Relaxed structures from a DFT study of Ni(cyclo[CCHCHCHCH])(CH2CHCH2) adsorbed on Ni/Si-terminated NiSi(111)

They can include metastable forms and reference structures, such as a clean host or a free molecule. Learned potentials proposed many of the starting structures, and made any amorphous part.

A slab (C8H9Ni43Si48), relaxed in rev-vdW-DF2 with the first 51 atoms held:
108
Lattice="12.2077 0 0 -3.6401 9.4845 0 0 0 25" pbc="T T F"
Si 10.925 0.632 6
Si 5.643 3.794 6
Si 0.36 6.955 6
Ni 10.224 2.833 6.214
Ni 4.942 5.995 6.214
Ni -0.341 9.156 6.214
Si 5.426 0.475 6.349
Si 0.144 3.637 6.349
Si 7.069 6.798 6.349
Si 1.746 1.488 6.425
Si 8.671 4.65 6.425
Si 3.389 7.811 6.425
Ni 3.874 2.291 6.56
Ni -1.409 5.453 6.56
Ni 5.516 8.614 6.56
Si 8.455 1.331 6.774
Si 3.172 4.492 6.774
Si -2.11 7.654 6.774
Ni 6.365 2.25 7.511
Ni 1.083 5.412 7.511
Ni 8.008 8.573 7.511
Ni -0.119 1.743 7.78
Ni 6.806 4.905 7.78
Ni 1.523 8.066 7.78
Si 9.998 2.662 8.517
Si 4.716 5.824 8.517
Si -0.567 8.985 8.517
Ni 2.372 1.702 8.731
Ni 9.297 4.863 8.731
Ni 4.015 8.025 8.731
Si 6.102 0.357 8.942
Si 4.499 2.505 8.866
Si 0.82 3.518 8.942
Si -0.783 5.667 8.866
Si 7.745 6.68 8.942
Si 6.142 8.828 8.866
Ni 8.229 1.16 9.077
Ni 2.947 4.321 9.077
Ni -2.336 7.483 9.077
Si 0.603 0.2 9.291
Si 7.528 3.361 9.291
Si 2.246 6.522 9.291
Ni 10.721 1.119 10.028
Ni 5.438 4.28 10.028
Ni 0.156 7.441 10.028
Ni 4.236 0.612 10.296
Ni -1.046 3.773 10.296
Ni 5.879 6.934 10.296
Si 2.147 1.531 11.033
Si 9.072 4.692 11.033
Si 3.789 7.854 11.033
Ni 6.723 0.577 11.229
Ni 8.37 6.885 11.223
Ni 1.417 3.712 11.279
Si 8.864 1.366 11.397
Si 3.568 4.494 11.422
Si -0.133 5.551 11.431
Si -1.71 7.679 11.413
Si 5.176 2.385 11.473
Si 6.834 8.692 11.482
Ni 0.4 0.019 11.566
Ni 7.31 3.179 11.585
Ni 2.032 6.325 11.572
Si 1.359 8.548 11.718
Si -0.365 2.224 11.829
Si 6.612 5.395 11.798
Ni 4.499 6.289 12.545
Ni 9.704 3.166 12.617
Ni -0.816 9.419 12.617
Ni 3.269 2.581 12.839
Ni 4.942 8.909 12.825
Ni -2.006 5.843 12.856
Si 6.563 0.303 13.628
Ni 0.464 5.657 13.626
Si 8.197 6.638 13.624
Ni 5.714 2.515 13.703
Si 1.253 3.434 13.703
Ni 7.431 8.877 13.712
Si 0.948 0.348 13.949
Ni 1.256 8.104 13.851
Si 9.405 1.192 13.97
Ni -0.712 1.981 14.019
Si 7.82 3.28 13.956
Si 4.222 4.36 14.007
Ni 6.397 5.058 13.99
Si 2.59 6.241 13.953
Si -0.961 7.513 14.079
Si 4.191 0.878 14.237
Si -1.19 4.242 14.248
Si 5.865 7.268 14.239
Ni 1.246 1.882 15.51
C -1.53 8.093 15.847
C -0.913 3.437 15.897
C 2.187 0.123 16.07
C 3.601 0.677 16.053
H -2.546 7.719 16.051
H 1.121 4.353 16.341
H 3.664 1.665 16.543
C 0.463 3.491 16.476
H 4.309 0.005 16.58
H -0.844 7.59 16.559
H 9.475 2.379 16.651
C 10.527 2.628 16.784
H 1.659 0.359 17.015
C 0.447 2.683 17.647
C 11.349 2.163 17.82
H 1.266 2.6 18.362
H 11.036 1.489 18.617

A slab (C8H9Ni43Si48), relaxed in rev-vdW-DF2 with the first 51 atoms held:
108
Lattice="12.2077 0 0 -3.6401 9.4845 0 0 0 25" pbc="T T F"
Si 10.925 0.632 6
Si 5.643 3.794 6
Si 0.36 6.955 6
Ni 10.224 2.833 6.214
Ni 4.942 5.995 6.214
Ni -0.341 9.156 6.214
Si 5.426 0.475 6.349
Si 0.144 3.637 6.349
Si 7.069 6.798 6.349
Si 1.746 1.488 6.425
Si 8.671 4.65 6.425
Si 3.389 7.811 6.425
Ni 3.874 2.291 6.56
Ni -1.409 5.453 6.56
Ni 5.516 8.614 6.56
Si 8.455 1.331 6.774
Si 3.172 4.492 6.774
Si -2.11 7.654 6.774
Ni 6.365 2.25 7.511
Ni 1.083 5.412 7.511
Ni 8.008 8.573 7.511
Ni -0.119 1.743 7.78
Ni 6.806 4.905 7.78
Ni 1.523 8.066 7.78
Si 9.998 2.662 8.517
Si 4.716 5.824 8.517
Si -0.567 8.985 8.517
Ni 2.372 1.702 8.731
Ni 9.297 4.863 8.731
Ni 4.015 8.025 8.731
Si 6.102 0.357 8.942
Si 4.499 2.505 8.866
Si 0.82 3.518 8.942
Si -0.783 5.667 8.866
Si 7.745 6.68 8.942
Si 6.142 8.828 8.866
Ni 8.229 1.16 9.077
Ni 2.947 4.321 9.077
Ni -2.336 7.483 9.077
Si 0.603 0.2 9.291
Si 7.528 3.361 9.291
Si 2.246 6.522 9.291
Ni 10.721 1.119 10.028
Ni 5.438 4.28 10.028
Ni 0.156 7.441 10.028
Ni 4.236 0.612 10.296
Ni -1.046 3.773 10.296
Ni 5.879 6.934 10.296
Si 2.147 1.531 11.033
Si 9.072 4.692 11.033
Si 3.789 7.854 11.033
Ni 1.436 3.721 11.248
Ni 8.368 6.896 11.209
Ni 6.713 0.565 11.262
Si 8.868 1.367 11.442
Si 3.581 4.502 11.426
Si -0.094 5.544 11.423
Si -1.715 7.715 11.378
Si 5.172 2.383 11.477
Si 6.82 8.696 11.495
Ni 0.388 0.034 11.585
Ni 7.313 3.18 11.592
Ni 2.046 6.335 11.563
Si -0.34 2.231 11.771
Si 6.63 5.4 11.794
Si 1.316 8.541 11.795
Ni 4.522 6.303 12.529
Ni 9.739 3.167 12.633
Ni -1.98 5.778 12.749
Ni -0.87 9.464 12.679
Ni 3.266 2.615 12.855
Ni 4.924 8.946 12.86
Si 6.511 0.284 13.645
Si 1.212 3.406 13.625
Ni 0.511 5.702 13.591
Si 8.259 6.692 13.601
Ni 5.708 2.532 13.696
Ni 7.414 8.912 13.714
Ni -0.589 1.943 13.945
Si 2.643 6.373 13.912
Si -1.067 7.499 13.897
Si 7.828 3.243 13.968
Si 4.229 4.395 14.023
Ni 6.431 5.067 13.986
Ni 1.168 8.126 13.978
Si 9.465 1.238 14.056
Si 0.963 0.275 14.17
Si 5.896 7.273 14.223
Si 4.159 0.932 14.289
Si -1.09 4.21 14.267
C -1 4.982 15.986
Ni -0.489 7.167 15.965
C 1.398 0.078 16.054
C 3.826 0.695 16.143
H 1.207 4.76 16.433
H 9.162 5.813 16.393
H -3.026 8.877 16.419
H 1.184 1.074 16.497
C -0.851 9.101 16.459
H 4.799 0.465 16.607
H 3.486 1.668 16.561
C 0.249 5.205 16.699
C -1.993 5.751 16.666
H -0.837 8.944 17.551
C -1.371 6.434 17.75
C 0.017 6.076 17.786
H 0.752 6.417 18.509
H -1.879 7.088 18.456

A slab (C8H9Ni43Si48), relaxed in rev-vdW-DF2 with the first 51 atoms held:
108
Lattice="12.2077 0 0 -3.6401 9.4845 0 0 0 25" pbc="T T F"
Si 10.925 0.632 6
Si 5.643 3.794 6
Si 0.36 6.955 6
Ni 10.224 2.833 6.214
Ni 4.942 5.995 6.214
Ni -0.341 9.156 6.214
Si 5.426 0.475 6.349
Si 0.144 3.637 6.349
Si 7.069 6.798 6.349
Si 1.746 1.488 6.425
Si 8.671 4.65 6.425
Si 3.389 7.811 6.425
Ni 3.874 2.291 6.56
Ni -1.409 5.453 6.56
Ni 5.516 8.614 6.56
Si 8.455 1.331 6.774
Si 3.172 4.492 6.774
Si -2.11 7.654 6.774
Ni 6.365 2.25 7.511
Ni 1.083 5.412 7.511
Ni 8.008 8.573 7.511
Ni -0.119 1.743 7.78
Ni 6.806 4.905 7.78
Ni 1.523 8.066 7.78
Si 9.998 2.662 8.517
Si 4.716 5.824 8.517
Si -0.567 8.985 8.517
Ni 2.372 1.702 8.731
Ni 9.297 4.863 8.731
Ni 4.015 8.025 8.731
Si 6.102 0.357 8.942
Si 4.499 2.505 8.866
Si 0.82 3.518 8.942
Si -0.783 5.667 8.866
Si 7.745 6.68 8.942
Si 6.142 8.828 8.866
Ni 8.229 1.16 9.077
Ni 2.947 4.321 9.077
Ni -2.336 7.483 9.077
Si 0.603 0.2 9.291
Si 7.528 3.361 9.291
Si 2.246 6.522 9.291
Ni 10.721 1.119 10.028
Ni 5.438 4.28 10.028
Ni 0.156 7.441 10.028
Ni 4.236 0.612 10.296
Ni -1.046 3.773 10.296
Ni 5.879 6.934 10.296
Si 2.147 1.531 11.033
Si 9.072 4.692 11.033
Si 3.789 7.854 11.033
Ni 6.729 0.557 11.208
Ni 1.434 3.728 11.214
Ni 8.363 6.899 11.253
Si 8.866 1.35 11.408
Si 5.176 2.375 11.447
Si 3.563 4.521 11.402
Si -1.706 7.684 11.394
Si -0.107 5.538 11.5
Si 6.816 8.702 11.486
Ni 0.379 0.004 11.572
Ni 7.318 3.175 11.576
Ni 2.039 6.343 11.588
Si 6.639 5.392 11.739
Si -0.311 2.23 11.795
Si 1.308 8.556 11.764
Ni 9.773 3.148 12.53
Ni 4.462 6.266 12.61
Ni -0.887 9.433 12.693
Ni 3.296 2.646 12.822
Ni 4.912 8.931 12.826
Ni -1.979 5.836 12.898
Si 6.561 0.307 13.587
Si 1.283 3.436 13.608
Ni 5.778 2.541 13.665
Ni 0.558 5.734 13.705
Si 8.182 6.678 13.674
Ni 7.309 8.855 13.744
Si 0.83 0.182 13.917
Ni 6.524 5.015 13.898
Ni 1.082 8.331 13.944
Si 9.47 1.238 14.015
Ni -0.563 1.937 14
Si 7.902 3.183 13.965
Si 4.336 4.322 14.04
Si 2.651 6.739 13.994
Si -1.042 4.139 14.135
Si 4.216 1.034 14.152
Si -1.15 7.539 14.166
Si 5.733 7.242 14.28
C 3.71 4.863 15.788
C 3.451 6.376 15.782
Ni 1.204 6.94 15.944
C 4.739 7.213 15.943
H 2.796 4.304 16.038
C -0.764 7.397 16.009
H 4.498 8.265 16.166
H 4.487 4.597 16.528
H -1.032 5.184 16.459
H -0.056 9.475 16.599
C -0.588 6.139 16.732
H 2.824 6.634 16.701
H 5.344 6.821 16.78
C -0.076 8.408 16.809
C 0.232 6.37 17.851
C 0.551 7.772 17.897
H 0.543 5.622 18.578
H 1.157 8.262 18.657

A slab (C8H9Ni43Si48), relaxed in rev-vdW-DF2 with the first 51 atoms held:
108
Lattice="12.2077 0 0 -3.6401 9.4845 0 0 0 25" pbc="T T F"
Si 10.925 0.632 6
Si 5.643 3.794 6
Si 0.36 6.955 6
Ni 10.224 2.833 6.214
Ni 4.942 5.995 6.214
Ni -0.341 9.156 6.214
Si 5.426 0.475 6.349
Si 0.144 3.637 6.349
Si 7.069 6.798 6.349
Si 1.746 1.488 6.425
Si 8.671 4.65 6.425
Si 3.389 7.811 6.425
Ni 3.874 2.291 6.56
Ni -1.409 5.453 6.56
Ni 5.516 8.614 6.56
Si 8.455 1.331 6.774
Si 3.172 4.492 6.774
Si -2.11 7.654 6.774
Ni 6.365 2.25 7.511
Ni 1.083 5.412 7.511
Ni 8.008 8.573 7.511
Ni -0.119 1.743 7.78
Ni 6.806 4.905 7.78
Ni 1.523 8.066 7.78
Si 9.998 2.662 8.517
Si 4.716 5.824 8.517
Si -0.567 8.985 8.517
Ni 2.372 1.702 8.731
Ni 9.297 4.863 8.731
Ni 4.015 8.025 8.731
Si 6.102 0.357 8.942
Si 4.499 2.505 8.866
Si 0.82 3.518 8.942
Si -0.783 5.667 8.866
Si 7.745 6.68 8.942
Si 6.142 8.828 8.866
Ni 8.229 1.16 9.077
Ni 2.947 4.321 9.077
Ni -2.336 7.483 9.077
Si 0.603 0.2 9.291
Si 7.528 3.361 9.291
Si 2.246 6.522 9.291
Ni 10.721 1.119 10.028
Ni 5.438 4.28 10.028
Ni 0.156 7.441 10.028
Ni 4.236 0.612 10.296
Ni -1.046 3.773 10.296
Ni 5.879 6.934 10.296
Si 2.147 1.531 11.033
Si 9.072 4.692 11.033
Si 3.789 7.854 11.033
Ni 1.445 3.723 11.211
Ni 8.365 6.883 11.231
Ni 6.712 0.562 11.278
Si 8.854 1.35 11.423
Si 5.174 2.383 11.443
Si 3.575 4.515 11.405
Si -1.7 7.681 11.427
Si -0.111 5.533 11.486
Si 6.816 8.7 11.451
Ni 0.394 0.015 11.578
Ni 7.322 3.171 11.569
Ni 2.021 6.339 11.579
Si -0.314 2.233 11.784
Si 6.601 5.386 11.788
Si 1.31 8.54 11.755
Ni 4.474 6.304 12.543
Ni -0.806 9.473 12.618
Ni 9.722 3.102 12.661
Ni 3.286 2.624 12.832
Ni -1.999 5.773 12.84
Ni 4.934 8.952 12.845
Ni 5.71 2.577 13.64
Si 1.28 3.458 13.616
Si 8.199 6.603 13.633
Ni 7.395 8.846 13.649
Si 6.518 0.256 13.664
Ni 0.448 5.696 13.714
Si 7.815 3.382 13.909
Si 2.581 6.38 13.948
Ni 1.14 8.169 13.921
Si 0.936 0.077 13.973
Ni -0.491 1.88 13.958
Si 4.191 4.401 14.016
Ni 6.364 5.106 13.987
Si -1.07 7.548 14.011
Si 9.517 1.143 14.194
Si -1.056 4.091 14.224
Si 5.847 7.292 14.187
Si 4.193 0.971 14.267
Ni 7.374 1.624 15.284
C 9.188 1.166 16.041
C 4.123 1.096 16.192
H 3.684 2.08 16.427
H 4.944 8.506 16.457
H 3.462 0.303 16.576
H 9.919 3.206 16.7
C 5.495 0.959 16.758
C 5.313 9.459 16.84
C 9.647 2.187 16.974
H 2.196 9.421 16.957
C 6.309 1.997 17.14
H 5.946 3.027 17.071
H 7.171 1.813 17.782
C 9.251 0.27 18.16
C 9.682 1.637 18.241
H 5.524 9.068 19.002
H 9.983 2.151 19.153

A slab (C8H9Ni43Si48), relaxed in rev-vdW-DF2 with the first 51 atoms held:
108
Lattice="12.2077 0 0 -3.6401 9.4845 0 0 0 25" pbc="T T F"
Si 10.925 0.632 6
Si 5.643 3.794 6
Si 0.36 6.955 6
Ni 10.224 2.833 6.214
Ni 4.942 5.995 6.214
Ni -0.341 9.156 6.214
Si 5.426 0.475 6.349
Si 0.144 3.637 6.349
Si 7.069 6.798 6.349
Si 1.746 1.488 6.425
Si 8.671 4.65 6.425
Si 3.389 7.811 6.425
Ni 3.874 2.291 6.56
Ni -1.409 5.453 6.56
Ni 5.516 8.614 6.56
Si 8.455 1.331 6.774
Si 3.172 4.492 6.774
Si -2.11 7.654 6.774
Ni 6.365 2.25 7.511
Ni 1.083 5.412 7.511
Ni 8.008 8.573 7.511
Ni -0.119 1.743 7.78
Ni 6.806 4.905 7.78
Ni 1.523 8.066 7.78
Si 9.998 2.662 8.517
Si 4.716 5.824 8.517
Si -0.567 8.985 8.517
Ni 2.372 1.702 8.731
Ni 9.297 4.863 8.731
Ni 4.015 8.025 8.731
Si 6.102 0.357 8.942
Si 4.499 2.505 8.866
Si 0.82 3.518 8.942
Si -0.783 5.667 8.866
Si 7.745 6.68 8.942
Si 6.142 8.828 8.866
Ni 8.229 1.16 9.077
Ni 2.947 4.321 9.077
Ni -2.336 7.483 9.077
Si 0.603 0.2 9.291
Si 7.528 3.361 9.291
Si 2.246 6.522 9.291
Ni 10.721 1.119 10.028
Ni 5.438 4.28 10.028
Ni 0.156 7.441 10.028
Ni 4.236 0.612 10.296
Ni -1.046 3.773 10.296
Ni 5.879 6.934 10.296
Si 2.147 1.531 11.033
Si 9.072 4.692 11.033
Si 3.789 7.854 11.033
Ni 6.727 0.561 11.216
Ni 8.375 6.888 11.194
Ni 1.411 3.75 11.323
Si 8.87 1.352 11.427
Si 3.575 4.507 11.437
Si -0.124 5.561 11.376
Si -1.711 7.705 11.395
Si 5.169 2.377 11.47
Ni 2.051 6.324 11.535
Si 6.82 8.69 11.506
Ni 0.38 0.017 11.566
Ni 7.32 3.18 11.578
Si -0.338 2.214 11.775
Si 6.618 5.4 11.784
Si 1.322 8.55 11.764
Ni 9.755 3.156 12.599
Ni 4.438 6.263 12.698
Ni -0.858 9.428 12.679
Ni -1.974 5.803 12.788
Ni 3.28 2.633 12.853
Ni 4.933 8.927 12.858
Ni 0.513 5.662 13.509
Si 6.561 0.309 13.613
Si 8.249 6.665 13.591
Ni 5.774 2.536 13.676
Ni 7.376 8.893 13.745
Si 1.251 3.43 13.755
Si 0.894 0.207 13.918
Si 2.515 6.612 13.88
Ni 1.101 8.305 13.933
Si 9.469 1.242 14.015
Ni -0.557 1.933 13.963
Si 7.88 3.242 13.98
Ni 6.49 5.053 13.964
Si 4.336 4.292 14.107
Si -1.032 7.412 14.11
Si -1.146 4.2 14.244
Si 4.207 1.006 14.253
Si 5.899 7.245 14.267
Ni 1.482 5.283 15.725
C 3.501 4.548 15.777
C -1.026 7.129 16.011
C -1.343 4.59 16.096
H 2.508 2.561 16.172
H 9.806 4.822 16.332
H 4.023 6.677 16.327
C -0.416 5.77 16.383
H -2.053 7.204 16.424
C 2.644 3.604 16.45
C 3.431 5.784 16.527
H -0.431 7.946 16.453
H -1.056 3.703 16.683
C 1.995 4.272 17.516
H -0.183 5.801 17.46
C 2.483 5.629 17.563
H 1.269 3.834 18.199
H 2.187 6.389 18.282

A slab (C8H9Ni43Si48), relaxed in rev-vdW-DF2 with the first 51 atoms held:
108
Lattice="12.2077 0 0 -3.6401 9.4845 0 0 0 25" pbc="T T F"
Si 10.925 0.632 6
Si 5.643 3.794 6
Si 0.36 6.955 6
Ni 10.224 2.833 6.214
Ni 4.942 5.995 6.214
Ni -0.341 9.156 6.214
Si 5.426 0.475 6.349
Si 0.144 3.637 6.349
Si 7.069 6.798 6.349
Si 1.746 1.488 6.425
Si 8.671 4.65 6.425
Si 3.389 7.811 6.425
Ni 3.874 2.291 6.56
Ni -1.409 5.453 6.56
Ni 5.516 8.614 6.56
Si 8.455 1.331 6.774
Si 3.172 4.492 6.774
Si -2.11 7.654 6.774
Ni 6.365 2.25 7.511
Ni 1.083 5.412 7.511
Ni 8.008 8.573 7.511
Ni -0.119 1.743 7.78
Ni 6.806 4.905 7.78
Ni 1.523 8.066 7.78
Si 9.998 2.662 8.517
Si 4.716 5.824 8.517
Si -0.567 8.985 8.517
Ni 2.372 1.702 8.731
Ni 9.297 4.863 8.731
Ni 4.015 8.025 8.731
Si 6.102 0.357 8.942
Si 4.499 2.505 8.866
Si 0.82 3.518 8.942
Si -0.783 5.667 8.866
Si 7.745 6.68 8.942
Si 6.142 8.828 8.866
Ni 8.229 1.16 9.077
Ni 2.947 4.321 9.077
Ni -2.336 7.483 9.077
Si 0.603 0.2 9.291
Si 7.528 3.361 9.291
Si 2.246 6.522 9.291
Ni 10.721 1.119 10.028
Ni 5.438 4.28 10.028
Ni 0.156 7.441 10.028
Ni 4.236 0.612 10.296
Ni -1.046 3.773 10.296
Ni 5.879 6.934 10.296
Si 2.147 1.531 11.033
Si 9.072 4.692 11.033
Si 3.789 7.854 11.033
Ni 6.723 0.559 11.239
Ni 1.427 3.73 11.26
Ni 8.359 6.886 11.251
Si 8.854 1.353 11.411
Si 3.581 4.508 11.431
Si -1.704 7.67 11.42
Si 6.812 8.707 11.441
Si 5.183 2.374 11.491
Si -0.12 5.542 11.48
Ni 0.389 0.002 11.56
Ni 7.329 3.182 11.608
Ni 2.029 6.33 11.584
Si 6.604 5.381 11.73
Si -0.303 2.216 11.775
Si 1.321 8.548 11.798
Ni 9.795 3.122 12.568
Ni 4.478 6.297 12.62
Ni -0.793 9.469 12.551
Ni 4.929 8.924 12.829
Ni 3.288 2.599 12.852
Ni -2.014 5.771 12.855
Si 6.563 0.255 13.637
Si 8.173 6.686 13.63
Ni 7.388 8.873 13.646
Ni 5.765 2.495 13.714
Si 1.251 3.451 13.661
Ni 0.441 5.673 13.691
Si 0.941 0.075 13.928
Ni 6.428 4.989 13.868
Si 9.508 1.202 13.965
Ni -0.508 1.883 13.959
Si 7.905 3.183 14.031
Si 4.239 4.348 14.014
Si 2.565 6.387 13.951
Si -1.062 7.558 14.007
Ni 1.135 8.193 13.992
Si 4.21 0.916 14.25
Si -1.169 4.133 14.334
Si 5.841 7.28 14.252
Ni 8.735 5.028 15.085
C 10.416 4.3 16.071
C 5.805 7.127 16.189
H 5.016 6.403 16.451
H 9.614 2.254 16.63
H -0.904 6.312 16.61
H 5.534 8.123 16.576
C 7.135 6.703 16.689
H 6.772 4.611 16.916
C -1.318 5.362 16.946
H 7.867 7.502 16.858
C 10.013 3.212 16.959
C 7.516 5.413 16.957
H 8.411 5.229 17.553
C 10.215 3.613 18.266
C -1.45 4.941 18.259
H -1.19 5.522 19.143
H 9.99 3.027 19.156
